Relaxed structures from a DFT study of N2H4 adsorbed on Mo(110) precovered with 8.9 Cl per nm²

They can include metastable forms and reference structures, such as a clean host or a free molecule. Learned potentials proposed many of the starting structures, and made any amorphous part.

A slab (Cl10H4Mo64N2), relaxed in rev-vdW-DF2 with the first 32 atoms held:
80
Lattice="10.9074 0 0 -3.6358 10.2836 0 0 0 22.5" pbc="T T F"
Mo 0 0 6
Mo 2.727 0 6
Mo 5.454 0 6
Mo 8.181 0 6
Mo -0.909 2.571 6
Mo 1.818 2.571 6
Mo 4.545 2.571 6
Mo 7.272 2.571 6
Mo -1.818 5.142 6
Mo 0.909 5.142 6
Mo 3.636 5.142 6
Mo 6.363 5.142 6
Mo -2.727 7.713 6
Mo 0 7.713 6
Mo 2.727 7.713 6
Mo 5.454 7.713 6
Mo 0.909 1.285 8.226
Mo 3.636 1.285 8.226
Mo 6.363 1.285 8.226
Mo 9.089 1.285 8.226
Mo 0 3.856 8.226
Mo 2.727 3.856 8.226
Mo 5.454 3.856 8.226
Mo 8.181 3.856 8.226
Mo -0.909 6.427 8.226
Mo 1.818 6.427 8.226
Mo 4.545 6.427 8.226
Mo 7.272 6.427 8.226
Mo -1.818 8.998 8.226
Mo 0.909 8.998 8.226
Mo 3.636 8.998 8.226
Mo 6.363 8.998 8.226
Mo 7.278 2.59 10.445
Mo 9.989 2.58 10.428
Mo 0.905 5.149 10.385
Mo 9.082 5.146 10.421
Mo 0.001 7.723 10.448
Mo 2.749 7.701 10.42
Mo 4.555 10.264 10.412
Mo 2.699 0.028 10.474
Mo 5.439 0.008 10.462
Mo 1.83 2.558 10.541
Mo 4.535 2.567 10.511
Mo 3.653 5.126 10.485
Mo 6.364 5.121 10.459
Mo -2.725 7.735 10.467
Mo 5.481 7.705 10.476
Mo -3.635 10.282 10.524
Mo 0.877 9.038 12.506
Mo 6.33 1.229 12.575
Mo 8.951 1.171 12.592
Mo 0.831 1.3 12.624
Mo 2.683 3.925 12.621
Mo -0.054 4.045 12.596
Mo 1.866 6.413 12.595
Mo 7.295 6.408 12.569
Mo -0.891 6.482 12.585
Mo 3.716 8.931 12.613
Mo 5.487 3.842 12.72
Mo 8.197 3.785 12.653
Mo 4.588 6.364 12.703
Mo -1.779 9.042 12.701
Mo 6.385 8.9 12.813
Mo 3.694 1.256 12.935
Cl -0.675 2.412 14.399
Cl 2.133 8.098 14.383
Cl 3.879 3.187 14.573
Cl 1.303 4.888 14.56
Cl 4.934 10.001 14.618
Cl 1.977 0.459 14.664
Cl 5.409 0.747 14.802
Cl 7.072 3.691 14.82
N 7.308 6.62 14.759
Cl -0.9 7.597 14.813
N 6.94 8.018 14.882
H 6.56 6.063 15.208
Cl 4.44 6.268 15.157
H 8.215 6.464 15.22
H 6.071 8.043 15.441
H 7.685 8.517 15.389

A slab (Cl10H4Mo64N2), relaxed in rev-vdW-DF2 with the first 32 atoms held:
80
Lattice="10.9074 0 0 -3.6358 10.2836 0 0 0 22.5" pbc="T T F"
Mo 0 0 6
Mo 2.727 0 6
Mo 5.454 0 6
Mo 8.181 0 6
Mo -0.909 2.571 6
Mo 1.818 2.571 6
Mo 4.545 2.571 6
Mo 7.272 2.571 6
Mo -1.818 5.142 6
Mo 0.909 5.142 6
Mo 3.636 5.142 6
Mo 6.363 5.142 6
Mo -2.727 7.713 6
Mo 0 7.713 6
Mo 2.727 7.713 6
Mo 5.454 7.713 6
Mo 0.909 1.285 8.226
Mo 3.636 1.285 8.226
Mo 6.363 1.285 8.226
Mo 9.089 1.285 8.226
Mo 0 3.856 8.226
Mo 2.727 3.856 8.226
Mo 5.454 3.856 8.226
Mo 8.181 3.856 8.226
Mo -0.909 6.427 8.226
Mo 1.818 6.427 8.226
Mo 4.545 6.427 8.226
Mo 7.272 6.427 8.226
Mo -1.818 8.998 8.226
Mo 0.909 8.998 8.226
Mo 3.636 8.998 8.226
Mo 6.363 8.998 8.226
Mo 0.009 0.001 10.429
Mo 2.745 0.019 10.367
Mo 1.81 2.592 10.42
Mo 4.551 2.564 10.445
Mo 3.618 5.144 10.444
Mo 6.354 5.126 10.367
Mo -2.723 7.713 10.42
Mo 5.477 7.713 10.445
Mo 7.279 2.559 10.512
Mo 9.972 2.578 10.479
Mo 9.083 5.137 10.472
Mo 0.89 5.164 10.49
Mo -0.002 7.705 10.494
Mo 2.725 7.718 10.514
Mo 1.827 10.279 10.532
Mo 4.549 10.276 10.533
Mo 5.508 3.917 12.543
Mo 7.178 6.246 12.512
Mo -1.686 9.159 12.509
Mo 9.143 1.24 12.635
Mo 0.864 1.335 12.564
Mo 3.497 1.292 12.616
Mo 2.703 3.884 12.571
Mo 4.473 6.412 12.636
Mo 3.696 8.942 12.641
Mo -0.061 3.849 12.686
Mo 1.745 6.413 12.73
Mo -0.926 6.476 12.676
Mo 0.984 9.038 12.717
Mo 6.512 8.964 12.725
Mo 6.301 1.321 12.832
Mo 8.204 3.796 12.757
Cl -2.669 7.681 14.286
Cl 4.731 2.458 14.479
Cl 10.606 0.459 14.616
Cl 6.852 4.925 14.625
Cl 3.163 5.385 14.594
Cl 5.038 8.014 14.577
Cl 2.495 9.778 14.623
Cl -0.568 10.014 14.589
Cl 7.976 2.088 14.653
Cl 0.366 6.814 14.843
N -0.024 3.694 14.991
H 1.619 2.553 15.177
H -0.861 3.177 15.283
H -0.166 4.668 15.304
N 1.065 3.152 15.808
H 1.678 3.944 16.027

A slab (Cl10H4Mo64N2), relaxed in rev-vdW-DF2 with the first 32 atoms held:
80
Lattice="10.9074 0 0 -3.6358 10.2836 0 0 0 22.5" pbc="T T F"
Mo 0 0 6
Mo 2.727 0 6
Mo 5.454 0 6
Mo 8.181 0 6
Mo -0.909 2.571 6
Mo 1.818 2.571 6
Mo 4.545 2.571 6
Mo 7.272 2.571 6
Mo -1.818 5.142 6
Mo 0.909 5.142 6
Mo 3.636 5.142 6
Mo 6.363 5.142 6
Mo -2.727 7.713 6
Mo 0 7.713 6
Mo 2.727 7.713 6
Mo 5.454 7.713 6
Mo 0.909 1.285 8.226
Mo 3.636 1.285 8.226
Mo 6.363 1.285 8.226
Mo 9.089 1.285 8.226
Mo 0 3.856 8.226
Mo 2.727 3.856 8.226
Mo 5.454 3.856 8.226
Mo 8.181 3.856 8.226
Mo -0.909 6.427 8.226
Mo 1.818 6.427 8.226
Mo 4.545 6.427 8.226
Mo 7.272 6.427 8.226
Mo -1.818 8.998 8.226
Mo 0.909 8.998 8.226
Mo 3.636 8.998 8.226
Mo 6.363 8.998 8.226
Mo 1.822 2.601 10.441
Mo 9.987 2.562 10.36
Mo 0.901 5.15 10.407
Mo 3.638 5.154 10.415
Mo 2.733 7.729 10.358
Mo 4.548 2.561 10.518
Mo 7.259 2.571 10.515
Mo 6.374 5.11 10.47
Mo 9.088 5.131 10.455
Mo -0.016 7.702 10.481
Mo 5.483 7.73 10.463
Mo 8.175 7.725 10.529
Mo -3.622 10.272 10.493
Mo -0.902 10.28 10.507
Mo 1.803 10.281 10.527
Mo 4.561 10.272 10.462
Mo 9.145 1.362 12.524
Mo -0.168 3.725 12.521
Mo 4.555 6.35 12.527
Mo 1.906 6.592 12.505
Mo 0.934 1.263 12.599
Mo 2.638 3.878 12.619
Mo 7.324 6.336 12.62
Mo 3.621 8.849 12.587
Mo 3.582 1.339 12.659
Mo 5.375 3.914 12.663
Mo -0.861 6.408 12.682
Mo -1.785 8.934 12.71
Mo 0.874 9.047 12.725
Mo 6.401 1.221 12.762
Mo 8.118 3.858 12.768
Mo 6.206 8.914 12.944
Cl 0.886 5.161 14.267
Cl 8.185 0.006 14.486
Cl 4.785 0.453 14.62
Cl 2.376 2.374 14.629
Cl 9.633 2.951 14.635
Cl 6.589 3.061 14.645
Cl 2.324 7.941 14.593
Cl -3.059 10.072 14.585
Cl 4.326 5.215 14.775
N 7.054 6.601 14.832
Cl -1.007 7.694 14.877
N 6.183 7.759 14.961
H 5.234 7.393 15.131
H 7.983 6.853 15.222
H 6.648 5.803 15.345
H 6.463 8.328 15.775

A slab (Cl10H4Mo64N2), relaxed in rev-vdW-DF2 with the first 32 atoms held:
80
Lattice="10.9074 0 0 -3.6358 10.2836 0 0 0 22.5" pbc="T T F"
Mo 0 0 6
Mo 2.727 0 6
Mo 5.454 0 6
Mo 8.181 0 6
Mo -0.909 2.571 6
Mo 1.818 2.571 6
Mo 4.545 2.571 6
Mo 7.272 2.571 6
Mo -1.818 5.142 6
Mo 0.909 5.142 6
Mo 3.636 5.142 6
Mo 6.363 5.142 6
Mo -2.727 7.713 6
Mo 0 7.713 6
Mo 2.727 7.713 6
Mo 5.454 7.713 6
Mo 0.909 1.285 8.226
Mo 3.636 1.285 8.226
Mo 6.363 1.285 8.226
Mo 9.089 1.285 8.226
Mo 0 3.856 8.226
Mo 2.727 3.856 8.226
Mo 5.454 3.856 8.226
Mo 8.181 3.856 8.226
Mo -0.909 6.427 8.226
Mo 1.818 6.427 8.226
Mo 4.545 6.427 8.226
Mo 7.272 6.427 8.226
Mo -1.818 8.998 8.226
Mo 0.909 8.998 8.226
Mo 3.636 8.998 8.226
Mo 6.363 8.998 8.226
Mo 1.821 2.597 10.45
Mo 9.976 2.556 10.379
Mo 0.908 5.145 10.411
Mo 3.642 5.156 10.419
Mo 2.74 7.736 10.37
Mo 4.562 10.272 10.448
Mo 4.535 2.568 10.508
Mo 7.256 2.575 10.49
Mo 6.372 5.111 10.472
Mo 9.094 5.125 10.455
Mo -2.727 7.722 10.53
Mo -0.007 7.698 10.473
Mo 5.486 7.732 10.474
Mo -3.624 10.272 10.495
Mo -0.904 10.279 10.51
Mo 1.801 10.278 10.508
Mo 9.068 1.245 12.546
Mo -0.151 3.702 12.529
Mo 4.566 6.376 12.544
Mo 1.929 6.593 12.496
Mo 0.875 1.244 12.594
Mo 2.648 3.871 12.624
Mo 7.345 6.328 12.612
Mo 3.705 8.923 12.624
Mo 3.577 1.34 12.666
Mo 6.332 1.288 12.675
Mo 8.142 3.804 12.741
Mo 5.379 3.922 12.665
Mo -0.844 6.405 12.674
Mo -1.763 8.917 12.702
Mo 0.922 9.056 12.709
Mo 6.288 8.874 13.043
Cl 0.916 5.154 14.264
Cl 4.819 0.445 14.602
Cl 2.434 2.394 14.648
Cl 9.65 2.971 14.649
Cl 6.611 3.054 14.638
Cl 2.344 7.942 14.568
Cl -2.965 10.073 14.603
Cl 4.736 10.153 14.615
Cl 4.368 5.245 14.795
N 7.144 6.499 14.836
Cl -0.965 7.676 14.872
N 6.329 7.69 15.01
H 8.086 6.7 15.222
H 5.372 7.363 15.213
H 6.707 5.704 15.326
H 6.664 8.239 15.816

A slab (Cl10H4Mo64N2), relaxed in rev-vdW-DF2 with the first 32 atoms held:
80
Lattice="10.9074 0 0 -3.6358 10.2836 0 0 0 22.5" pbc="T T F"
Mo 0 0 6
Mo 2.727 0 6
Mo 5.454 0 6
Mo 8.181 0 6
Mo -0.909 2.571 6
Mo 1.818 2.571 6
Mo 4.545 2.571 6
Mo 7.272 2.571 6
Mo -1.818 5.142 6
Mo 0.909 5.142 6
Mo 3.636 5.142 6
Mo 6.363 5.142 6
Mo -2.727 7.713 6
Mo 0 7.713 6
Mo 2.727 7.713 6
Mo 5.454 7.713 6
Mo 0.909 1.285 8.226
Mo 3.636 1.285 8.226
Mo 6.363 1.285 8.226
Mo 9.089 1.285 8.226
Mo 0 3.856 8.226
Mo 2.727 3.856 8.226
Mo 5.454 3.856 8.226
Mo 8.181 3.856 8.226
Mo -0.909 6.427 8.226
Mo 1.818 6.427 8.226
Mo 4.545 6.427 8.226
Mo 7.272 6.427 8.226
Mo -1.818 8.998 8.226
Mo 0.909 8.998 8.226
Mo 3.636 8.998 8.226
Mo 6.363 8.998 8.226
Mo 2.704 -0.001 10.445
Mo 10.904 0 10.42
Mo 1.827 2.586 10.366
Mo 4.563 2.569 10.446
Mo 3.63 5.148 10.445
Mo 6.37 5.121 10.421
Mo 5.436 7.694 10.366
Mo 8.172 7.712 10.429
Mo 8.183 0.007 10.494
Mo 7.29 2.55 10.49
Mo -0.903 2.575 10.472
Mo -1.792 5.135 10.479
Mo 0.901 5.154 10.512
Mo -0.005 7.721 10.533
Mo 2.717 7.718 10.532
Mo 1.819 10.279 10.514
Mo 1.002 1.467 12.512
Mo 2.668 3.791 12.543
Mo 6.23 8.838 12.51
Mo 3.705 1.298 12.636
Mo 5.475 3.831 12.575
Mo 4.685 6.425 12.613
Mo 7.318 6.378 12.564
Mo -0.963 6.472 12.635
Mo 0.849 9.053 12.641
Mo 9.107 1.237 12.676
Mo 6.434 1.3 12.73
Mo 8.24 3.865 12.686
Mo -1.966 9.033 12.725
Mo 3.561 8.961 12.718
Mo -0.025 3.918 12.757
Mo 1.88 6.391 12.829
Cl 10.85 0.032 14.286
Cl 3.455 5.251 14.473
Cl 5.018 2.325 14.595
Cl 1.33 2.788 14.624
Cl -2.427 7.253 14.616
Cl 5.112 7.984 14.589
Cl 2.05 8.217 14.623
Cl -0.493 9.98 14.578
Cl 0.206 5.625 14.653
Cl 7.815 0.898 14.841
N 8.211 4.017 14.989
H 6.572 5.162 15.183
H 8.358 3.044 15.304
H 9.046 4.538 15.281
N 7.122 4.555 15.809
H 6.505 3.763 16.018

A slab (Cl10Mo64), relaxed in rev-vdW-DF2 with the first 32 atoms held:
74
Lattice="10.9074 0 0 -3.6358 10.2836 0 0 0 22.5" pbc="T T F"
Mo 0 0 6
Mo 2.727 0 6
Mo 5.454 0 6
Mo 8.181 0 6
Mo -0.909 2.571 6
Mo 1.818 2.571 6
Mo 4.545 2.571 6
Mo 7.272 2.571 6
Mo -1.818 5.142 6
Mo 0.909 5.142 6
Mo 3.636 5.142 6
Mo 6.363 5.142 6
Mo -2.727 7.713 6
Mo 0 7.713 6
Mo 2.727 7.713 6
Mo 5.454 7.713 6
Mo 0.909 1.285 8.226
Mo 3.636 1.285 8.226
Mo 6.363 1.285 8.226
Mo 9.089 1.285 8.226
Mo 0 3.856 8.226
Mo 2.727 3.856 8.226
Mo 5.454 3.856 8.226
Mo 8.181 3.856 8.226
Mo -0.909 6.427 8.226
Mo 1.818 6.427 8.226
Mo 4.545 6.427 8.226
Mo 7.272 6.427 8.226
Mo -1.818 8.998 8.226
Mo 0.909 8.998 8.226
Mo 3.636 8.998 8.226
Mo 6.363 8.998 8.226
Mo 2.705 0.009 10.441
Mo 9.99 2.569 10.411
Mo 0.914 5.142 10.421
Mo -2.701 7.697 10.414
Mo 8.175 0.002 10.461
Mo 1.823 2.589 10.498
Mo 4.545 2.565 10.488
Mo 7.274 2.568 10.489
Mo 3.632 5.143 10.485
Mo 6.366 5.145 10.469
Mo 9.09 5.107 10.476
Mo -0.014 7.717 10.464
Mo 2.734 7.713 10.457
Mo 5.452 7.723 10.45
Mo -3.622 10.271 10.469
Mo 1.818 10.282 10.45
Mo 0.875 1.298 12.53
Mo -0.905 6.445 12.543
Mo 0.846 9.088 12.531
Mo 7.192 6.43 12.594
Mo 6.486 8.879 12.562
Mo 3.705 1.234 12.686
Mo 6.358 1.262 12.725
Mo 9.079 1.256 12.657
Mo 8.245 3.79 12.655
Mo -0.005 3.86 12.688
Mo 2.684 3.924 12.65
Mo 5.455 3.878 12.658
Mo 1.852 6.44 12.661
Mo 4.528 6.456 12.727
Mo 3.645 9.008 12.669
Mo -1.836 8.96 12.801
Cl 3.963 3.022 14.521
Cl 7.016 4.782 14.513
Cl 1.949 8.268 14.507
Cl 5.352 9.728 14.51
Cl 1.881 0.455 14.607
Cl 9.569 2.854 14.593
Cl 1.337 4.85 14.585
Cl -1.444 7.405 14.747
Cl 6.454 1.256 15.071
Cl 4.472 6.468 15.07
